Relaxed crystal structures

LiLa3O (Pm-3m), no spin, relaxed in r2SCAN:
{"group": "Pm-3m", "cell": {"a": 5.107}, "sites": [["La", "3c", 0, 0.5, 0.5], ["Li", "1a", 0, 0, 0], ["O", "1b", 0.5, 0.5, 0.5]]}

La3ScO (Pm-3m), relaxed in r2SCAN:
{"group": "Pm-3m", "cell": {"a": 5.131}, "sites": [["La", "3c", 0, 0.5, 0.5], ["Sc", "1a", 0, 0, 0], ["O", "1b", 0.5, 0.5, 0.5]]}

La3ZrO (Pm-3m), no spin, relaxed in r2SCAN:
{"group": "Pm-3m", "cell": {"a": 5.09}, "sites": [["La", "3c", 0, 0.5, 0.5], ["Zr", "1a", 0, 0, 0], ["O", "1b", 0.5, 0.5, 0.5]]}

La3LuO (Pm-3m), no spin, relaxed in r2SCAN:
{"group": "Pm-3m", "cell": {"a": 5.172}, "sites": [["La", "3c", 0, 0.5, 0.5], ["Lu", "1a", 0, 0, 0], ["O", "1b", 0.5, 0.5, 0.5]]}

La3ThO (Pm-3m), no spin, relaxed in r2SCAN:
{"group": "Pm-3m", "cell": {"a": 5.162}, "sites": [["La", "3c", 0, 0.5, 0.5], ["Th", "1a", 0, 0, 0], ["O", "1b", 0.5, 0.5, 0.5]]}

La3LuO (Pm-3m), relaxed in r2SCAN:
{"group": "Pm-3m", "cell": {"a": 5.171}, "sites": [["La", "3c", 0, 0.5, 0.5], ["Lu", "1a", 0, 0, 0], ["O", "1b", 0.5, 0.5, 0.5]]}
